Relaxed surfaces of Ta2TcB2 (Pmmn)

Miller indices refer to the conventional cell with roughly a = 3.1 Å, b = 3.2 Å, c = 23.2 Å. A slab's termination, or an adsorbate's site, needn't be the most stable one. Unless it was free, the lattice is the bulk crystal's, which may come from another functional.

A (112) slab (32 B, 32 Ta and 16 Tc atoms), relaxed in RPBE:
80
Lattice="4.5527 0 0 -0.1626 23.9455 0 0 0 22.8076" pbc="T T F"
B 2.364 8.279 7.538
B 1.273 2.269 7.558
Ta 3.526 3.02 7.772
Ta 0.08 8.975 7.769
B 1.201 15.702 7.771
B 2.296 21.763 7.763
B 1.284 6.933 7.936
Ta -0.001 22.401 7.912
B 0.18 0.936 8.005
Tc 1.275 4.585 8.003
Tc 2.371 10.557 8.037
Ta 3.463 16.459 7.994
Ta 3.543 6.241 8.245
Tc 1.205 18.034 8.212
B 1.221 20.414 8.207
Ta 2.442 0.289 8.263
Tc 0.102 12.003 8.344
B 0.102 14.396 8.257
Ta 2.366 13.707 8.478
Ta 3.486 19.695 8.465
B 3.551 1.792 9.787
B 0.092 7.773 9.778
Ta 1.289 2.554 9.897
Ta 2.379 8.514 9.891
B 3.495 15.249 9.997
B 0.038 21.274 9.976
Ta 1.218 16.02 10.109
Ta 2.321 21.984 10.108
Tc 3.576 4.143 10.175
Tc 0.092 10.092 10.156
Ta 1.306 5.765 10.421
Tc 2.405 11.629 10.398
Tc 3.51 17.611 10.388
Ta 0.048 23.777 10.45
B 2.477 0.562 10.619
B 3.571 6.542 10.605
Ta 1.24 19.236 10.624
Ta 0.138 13.284 10.67
B 2.411 14.036 10.83
B 3.516 20.026 10.816
B 1.362 1.326 11.992
B 2.467 7.316 11.978
Ta 0.188 8.068 12.138
Ta 3.637 2.116 12.184
B 1.306 14.81 12.202
B 2.401 20.791 12.188
Tc 1.368 3.741 12.419
Tc 2.472 9.723 12.409
Ta 3.572 15.587 12.386
Ta 0.115 21.52 12.357
Tc 1.302 17.209 12.633
Ta 3.659 5.332 12.698
Tc 0.234 11.26 12.651
Ta 2.394 23.314 12.7
B 0.287 0.078 12.832
B 1.383 6.103 12.811
Ta 2.498 12.838 12.917
Ta 3.589 18.798 12.911
B 0.233 13.579 13.03
B 1.327 19.56 13.02
Ta 1.391 1.657 14.342
Ta 2.512 7.645 14.33
Tc 0.223 9.349 14.463
Ta 2.436 21.063 14.545
B 3.657 0.938 14.601
Tc 3.673 3.318 14.596
B 0.223 6.956 14.551
Ta 1.335 15.112 14.563
Ta 1.414 4.893 14.813
Tc 2.507 10.795 14.77
Tc 3.603 16.767 14.805
B 0.145 20.416 14.802
B 3.594 14.419 14.872
Ta 0.164 22.896 14.896
B 3.677 5.65 15.037
Ta 0.245 12.377 15.038
Ta 1.352 18.332 15.035
B 2.42 23.534 15.045
B 3.605 19.083 15.25
B 2.513 13.073 15.269

A (112) slab with N added as an adsorbate (64 B, 1 N, 64 Ta and 32 Tc atoms), relaxed in RPBE with the first 84 atoms held:
161
Lattice="9.1053 0 0 -0.1626 23.9455 0 0 0 22.8076" pbc="T T F"
B 1.273 2.269 6.308
B 5.825 2.269 6.308
B 2.364 8.279 6.288
B 6.917 8.279 6.288
Ta 3.526 3.02 6.522
Ta 8.079 3.02 6.522
Ta 0.08 8.975 6.519
Ta 4.633 8.975 6.519
B 1.201 15.702 6.521
B 5.754 15.702 6.521
B 2.296 21.763 6.513
B 6.848 21.763 6.513
B 1.284 6.933 6.686
B 5.836 6.933 6.686
Ta 3.463 16.459 6.744
Ta 8.016 16.459 6.744
Ta -0.001 22.401 6.662
Ta 4.551 22.401 6.662
B 0.18 0.936 6.755
B 4.733 0.936 6.755
Tc 1.275 4.585 6.753
Tc 5.828 4.585 6.753
Tc 2.371 10.557 6.787
Tc 6.924 10.557 6.787
Ta 2.442 0.289 7.013
Ta 6.995 0.289 7.013
Ta 3.543 6.241 6.995
Ta 8.095 6.241 6.995
B 0.102 14.396 7.007
B 4.655 14.396 7.007
Tc 1.205 18.034 6.962
Tc 5.757 18.034 6.962
B 1.221 20.414 6.957
B 5.774 20.414 6.957
Tc 0.102 12.003 7.094
Tc 4.655 12.003 7.094
Ta 2.366 13.707 7.228
Ta 6.918 13.707 7.228
Ta 3.486 19.695 7.215
Ta 8.039 19.695 7.215
B 3.551 1.792 8.537
B 8.104 1.792 8.537
B 0.092 7.773 8.528
B 4.645 7.773 8.528
Ta 1.289 2.554 8.647
Ta 5.842 2.554 8.647
Ta 2.379 8.514 8.641
Ta 6.932 8.514 8.641
B 3.495 15.249 8.747
B 8.048 15.249 8.747
B 0.038 21.274 8.726
B 4.591 21.274 8.726
Tc 3.576 4.143 8.925
Tc 8.129 4.143 8.925
Tc 0.092 10.092 8.906
Tc 4.644 10.092 8.906
Ta 1.218 16.02 8.859
Ta 5.771 16.02 8.859
Ta 2.321 21.984 8.858
Ta 6.874 21.984 8.858
Tc 2.405 11.629 9.148
Tc 6.958 11.629 9.148
Tc 3.51 17.611 9.138
Tc 8.062 17.611 9.138
Ta 1.306 5.765 9.171
Ta 5.858 5.765 9.171
Ta 0.048 23.777 9.2
Ta 4.6 23.777 9.2
B 2.477 0.562 9.369
B 7.03 0.562 9.369
B 3.571 6.542 9.355
B 8.124 6.542 9.355
Ta 0.138 13.284 9.42
Ta 4.69 13.284 9.42
Ta 1.24 19.236 9.374
Ta 5.793 19.236 9.374
B 2.411 14.036 9.58
B 6.964 14.036 9.58
B 3.516 20.026 9.566
B 8.068 20.026 9.566
B 1.362 1.326 10.742
B 5.915 1.326 10.742
B 2.467 7.316 10.728
B 7.019 7.316 10.728
Ta 3.635 2.121 10.927
Ta 8.197 2.12 10.932
Ta 0.188 8.069 10.885
Ta 4.739 8.068 10.886
B 6.957 20.77 10.945
B 1.307 14.803 10.951
B 5.859 14.802 10.95
B 2.4 20.797 10.95
Ta 3.574 15.573 11.131
Ta 8.127 15.569 11.131
Ta 0.107 21.523 11.127
Ta 4.683 21.526 11.13
Tc 1.37 3.745 11.165
Tc 5.923 3.757 11.155
Tc 2.469 9.721 11.158
Tc 7.021 9.721 11.152
Ta 3.66 5.334 11.448
Ta 8.216 5.343 11.449
Tc 0.231 11.256 11.391
Tc 4.786 11.256 11.396
Tc 1.305 17.199 11.387
Tc 5.849 17.192 11.377
Ta 6.95 23.343 11.43
Ta 2.401 23.314 11.459
B 0.293 0.084 11.587
B 4.839 0.096 11.604
B 1.387 6.103 11.552
B 5.936 6.109 11.558
Ta 8.142 18.758 11.637
Ta 2.497 12.827 11.661
Ta 7.05 12.829 11.66
Ta 3.582 18.791 11.654
B 0.232 13.57 11.786
B 4.785 13.569 11.783
B 5.858 19.544 11.784
B 1.308 19.578 11.82
Ta 1.431 1.652 13.095
Ta 5.938 1.728 13.068
Ta 2.508 7.643 13.079
Ta 7.063 7.649 13.079
Tc 4.771 9.348 13.217
Tc 0.228 9.351 13.215
B 3.692 0.884 13.291
B 8.263 1.074 13.321
Tc 3.686 3.323 13.347
Tc 8.243 3.368 13.326
B 0.217 6.979 13.337
B 4.77 6.964 13.311
Ta 1.344 15.093 13.311
Ta 5.895 15.089 13.31
B 0.213 20.29 13.328
Ta 7.041 20.964 13.339
Ta 2.469 21.076 13.311
B 4.745 20.32 13.354
Tc 2.515 10.781 13.523
Tc 7.06 10.778 13.513
Tc 3.612 16.741 13.549
Tc 8.173 16.726 13.544
Ta 1.416 4.906 13.559
Ta 5.967 4.913 13.565
B 3.602 14.398 13.603
B 8.155 14.384 13.577
Ta 0.108 22.94 13.656
Ta 4.816 22.913 13.674
B 3.676 5.649 13.79
B 8.227 5.668 13.796
Ta 0.255 12.356 13.788
Ta 4.804 12.363 13.79
Ta 1.39 18.283 13.799
Ta 5.924 18.258 13.781
B 2.454 23.474 13.809
B 7.074 13.048 14.011
B 2.519 13.058 14.015
B 8.192 19.001 13.962
B 3.63 19.065 13.984
B 6.966 23.915 13.99
N 7.068 22.596 14.559

A (112) slab with N added as an adsorbate (64 B, 1 N, 64 Ta and 32 Tc atoms), relaxed in RPBE with the first 84 atoms held:
161
Lattice="9.1053 0 0 -0.1626 23.9455 0 0 0 22.8076" pbc="T T F"
B 1.273 2.269 6.308
B 5.825 2.269 6.308
B 2.364 8.279 6.288
B 6.917 8.279 6.288
Ta 3.526 3.02 6.522
Ta 8.079 3.02 6.522
Ta 0.08 8.975 6.519
Ta 4.633 8.975 6.519
B 1.201 15.702 6.521
B 5.754 15.702 6.521
B 2.296 21.763 6.513
B 6.848 21.763 6.513
B 1.284 6.933 6.686
B 5.836 6.933 6.686
Ta 3.463 16.459 6.744
Ta 8.016 16.459 6.744
Ta -0.001 22.401 6.662
Ta 4.551 22.401 6.662
B 0.18 0.936 6.755
B 4.733 0.936 6.755
Tc 1.275 4.585 6.753
Tc 5.828 4.585 6.753
Tc 2.371 10.557 6.787
Tc 6.924 10.557 6.787
Ta 2.442 0.289 7.013
Ta 6.995 0.289 7.013
Ta 3.543 6.241 6.995
Ta 8.095 6.241 6.995
B 0.102 14.396 7.007
B 4.655 14.396 7.007
Tc 1.205 18.034 6.962
Tc 5.757 18.034 6.962
B 1.221 20.414 6.957
B 5.774 20.414 6.957
Tc 0.102 12.003 7.094
Tc 4.655 12.003 7.094
Ta 2.366 13.707 7.228
Ta 6.918 13.707 7.228
Ta 3.486 19.695 7.215
Ta 8.039 19.695 7.215
B 3.551 1.792 8.537
B 8.104 1.792 8.537
B 0.092 7.773 8.528
B 4.645 7.773 8.528
Ta 1.289 2.554 8.647
Ta 5.842 2.554 8.647
Ta 2.379 8.514 8.641
Ta 6.932 8.514 8.641
B 3.495 15.249 8.747
B 8.048 15.249 8.747
B 0.038 21.274 8.726
B 4.591 21.274 8.726
Tc 3.576 4.143 8.925
Tc 8.129 4.143 8.925
Tc 0.092 10.092 8.906
Tc 4.644 10.092 8.906
Ta 1.218 16.02 8.859
Ta 5.771 16.02 8.859
Ta 2.321 21.984 8.858
Ta 6.874 21.984 8.858
Tc 2.405 11.629 9.148
Tc 6.958 11.629 9.148
Tc 3.51 17.611 9.138
Tc 8.062 17.611 9.138
Ta 1.306 5.765 9.171
Ta 5.858 5.765 9.171
Ta 0.048 23.777 9.2
Ta 4.6 23.777 9.2
B 2.477 0.562 9.369
B 7.03 0.562 9.369
B 3.571 6.542 9.355
B 8.124 6.542 9.355
Ta 0.138 13.284 9.42
Ta 4.69 13.284 9.42
Ta 1.24 19.236 9.374
Ta 5.793 19.236 9.374
B 2.411 14.036 9.58
B 6.964 14.036 9.58
B 3.516 20.026 9.566
B 8.068 20.026 9.566
B 1.362 1.326 10.742
B 5.915 1.326 10.742
B 2.467 7.316 10.728
B 7.019 7.316 10.728
Ta 3.638 2.119 10.932
Ta 8.19 2.119 10.932
Ta 0.188 8.063 10.887
Ta 4.742 8.064 10.888
B 2.405 20.795 10.932
B 6.955 20.79 10.937
B 1.307 14.809 10.966
B 5.855 14.81 10.955
Tc 2.472 9.714 11.149
Tc 7.019 9.718 11.147
Ta 3.568 15.582 11.135
Ta 8.131 15.581 11.13
Ta 0.118 21.523 11.105
Ta 4.671 21.523 11.103
Tc 1.369 3.739 11.169
Tc 5.921 3.739 11.168
Ta 3.659 5.331 11.446
Ta 8.212 5.33 11.446
Tc 0.217 11.254 11.398
Tc 4.775 11.263 11.406
Tc 1.302 17.221 11.375
Tc 5.864 17.203 11.408
Ta 2.398 23.318 11.449
Ta 6.951 23.317 11.448
B 0.29 0.079 11.579
B 4.843 0.077 11.577
B 1.382 6.101 11.562
B 5.936 6.1 11.56
Ta 2.489 12.815 11.647
Ta 7.04 12.832 11.656
Ta 3.584 18.794 11.658
Ta 8.153 18.798 11.659
B 0.209 13.586 11.813
B 4.761 13.601 11.824
B 1.334 19.572 11.771
B 5.876 19.567 11.787
Ta 1.393 1.661 13.093
Ta 5.945 1.658 13.092
Ta 2.515 7.633 13.081
Ta 7.069 7.636 13.079
Tc 0.227 9.333 13.211
Tc 4.781 9.337 13.215
Tc 3.676 3.316 13.345
Tc 8.228 3.315 13.344
B 0.228 6.945 13.29
B 4.78 6.95 13.299
Ta 5.929 15.124 13.308
Ta 2.453 21.088 13.286
Ta 7.001 21.073 13.287
B 3.659 0.946 13.362
B 8.209 0.945 13.354
B 3.653 14.324 13.366
B 8.196 14.33 13.372
Ta 1.378 15.094 13.394
Tc 2.535 10.755 13.508
Tc 7.079 10.77 13.515
B 0.156 20.446 13.515
B 4.722 20.405 13.488
Ta 1.419 4.886 13.564
Ta 5.971 4.888 13.563
Tc 3.637 16.781 13.556
Tc 8.194 16.793 13.559
Ta 0.171 22.911 13.646
Ta 4.722 22.906 13.642
B 3.68 5.644 13.788
B 8.231 5.643 13.787
Ta 0.28 12.32 13.788
Ta 4.842 12.34 13.803
Ta 5.924 18.322 13.798
B 2.425 23.538 13.798
B 6.978 23.536 13.794
Ta 1.363 18.367 13.875
B 2.546 13.021 13.979
B 7.095 13.057 13.994
B 3.617 19.096 13.981
B 8.16 19.12 13.983
N 1.245 16.571 14.71

A (112) slab (64 B, 64 Ta and 32 Tc atoms), relaxed in RPBE with the first 84 atoms held:
160
Lattice="9.1053 0 0 -0.1626 23.9455 0 0 0 22.8076" pbc="T T F"
B 1.273 2.269 6.308
B 5.825 2.269 6.308
B 2.364 8.279 6.288
B 6.917 8.279 6.288
Ta 3.526 3.02 6.522
Ta 8.079 3.02 6.522
Ta 0.08 8.975 6.519
Ta 4.633 8.975 6.519
B 1.201 15.702 6.521
B 5.754 15.702 6.521
B 2.296 21.763 6.513
B 6.848 21.763 6.513
B 1.284 6.933 6.686
B 5.836 6.933 6.686
Ta 3.463 16.459 6.744
Ta 8.016 16.459 6.744
Ta -0.001 22.401 6.662
Ta 4.551 22.401 6.662
B 0.18 0.936 6.755
B 4.733 0.936 6.755
Tc 1.275 4.585 6.753
Tc 5.828 4.585 6.753
Tc 2.371 10.557 6.787
Tc 6.924 10.557 6.787
Ta 2.442 0.289 7.013
Ta 6.995 0.289 7.013
Ta 3.543 6.241 6.995
Ta 8.095 6.241 6.995
B 0.102 14.396 7.007
B 4.655 14.396 7.007
Tc 1.205 18.034 6.962
Tc 5.757 18.034 6.962
B 1.221 20.414 6.957
B 5.774 20.414 6.957
Tc 0.102 12.003 7.094
Tc 4.655 12.003 7.094
Ta 2.366 13.707 7.228
Ta 6.918 13.707 7.228
Ta 3.486 19.695 7.215
Ta 8.039 19.695 7.215
B 3.551 1.792 8.537
B 8.104 1.792 8.537
B 0.092 7.773 8.528
B 4.645 7.773 8.528
Ta 1.289 2.554 8.647
Ta 5.842 2.554 8.647
Ta 2.379 8.514 8.641
Ta 6.932 8.514 8.641
B 3.495 15.249 8.747
B 8.048 15.249 8.747
B 0.038 21.274 8.726
B 4.591 21.274 8.726
Tc 3.576 4.143 8.925
Tc 8.129 4.143 8.925
Tc 0.092 10.092 8.906
Tc 4.644 10.092 8.906
Ta 1.218 16.02 8.859
Ta 5.771 16.02 8.859
Ta 2.321 21.984 8.858
Ta 6.874 21.984 8.858
Tc 2.405 11.629 9.148
Tc 6.958 11.629 9.148
Tc 3.51 17.611 9.138
Tc 8.062 17.611 9.138
Ta 1.306 5.765 9.171
Ta 5.858 5.765 9.171
Ta 0.048 23.777 9.2
Ta 4.6 23.777 9.2
B 2.477 0.562 9.369
B 7.03 0.562 9.369
B 3.571 6.542 9.355
B 8.124 6.542 9.355
Ta 0.138 13.284 9.42
Ta 4.69 13.284 9.42
Ta 1.24 19.236 9.374
Ta 5.793 19.236 9.374
B 2.411 14.036 9.58
B 6.964 14.036 9.58
B 3.516 20.026 9.566
B 8.068 20.026 9.566
B 1.362 1.326 10.742
B 5.915 1.326 10.742
B 2.467 7.316 10.728
B 7.019 7.316 10.728
Ta 3.636 2.117 10.934
Ta 8.189 2.119 10.934
Ta 0.187 8.067 10.889
Ta 4.74 8.067 10.888
B 2.4 20.791 10.938
B 6.953 20.791 10.938
B 1.305 14.81 10.952
B 5.858 14.81 10.952
Ta 3.571 15.586 11.136
Ta 8.124 15.586 11.136
Ta 0.114 21.52 11.106
Ta 4.666 21.521 11.106
Tc 1.367 3.739 11.169
Tc 5.92 3.739 11.169
Tc 2.47 9.721 11.159
Tc 7.023 9.72 11.158
Ta 3.658 5.333 11.447
Ta 8.211 5.335 11.448
Tc 0.231 11.263 11.402
Tc 4.784 11.261 11.403
Tc 1.3 17.209 11.382
Tc 5.853 17.209 11.382
Ta 2.395 23.315 11.45
Ta 6.947 23.315 11.45
B 0.287 0.077 11.581
B 4.841 0.077 11.577
B 1.383 6.102 11.558
B 5.936 6.102 11.559
Ta 2.495 12.837 11.663
Ta 7.048 12.837 11.663
Ta 3.588 18.799 11.66
Ta 8.14 18.798 11.66
B 0.231 13.581 11.782
B 4.784 13.58 11.782
B 1.327 19.561 11.771
B 5.879 19.561 11.772
Ta 1.387 1.659 13.094
Ta 5.942 1.657 13.094
Ta 2.51 7.64 13.079
Ta 7.063 7.643 13.079
Tc 0.224 9.35 13.216
Tc 4.773 9.347 13.217
Tc 3.672 3.317 13.345
Tc 8.224 3.317 13.345
B 0.22 6.958 13.313
B 4.773 6.954 13.309
Ta 1.336 15.113 13.312
Ta 5.888 15.113 13.312
Ta 2.435 21.064 13.294
Ta 6.987 21.063 13.295
B 3.65 0.942 13.366
B 8.208 0.938 13.355
Tc 2.509 10.793 13.518
Tc 7.06 10.793 13.517
B 0.144 20.415 13.548
B 4.697 20.415 13.546
Ta 1.412 4.893 13.563
Ta 5.966 4.893 13.563
B 3.594 14.415 13.61
B 8.147 14.414 13.605
Tc 3.602 16.766 13.553
Tc 8.155 16.766 13.553
Ta 0.163 22.896 13.644
Ta 4.714 22.9 13.643
B 3.674 5.647 13.789
B 8.226 5.652 13.789
Ta 0.246 12.376 13.788
Ta 4.799 12.376 13.788
Ta 1.351 18.332 13.786
Ta 5.904 18.331 13.786
B 2.417 23.534 13.797
B 6.971 23.535 13.796
B 2.514 13.073 14.016
B 7.066 13.072 14.015
B 3.604 19.083 14
B 8.156 19.083 14
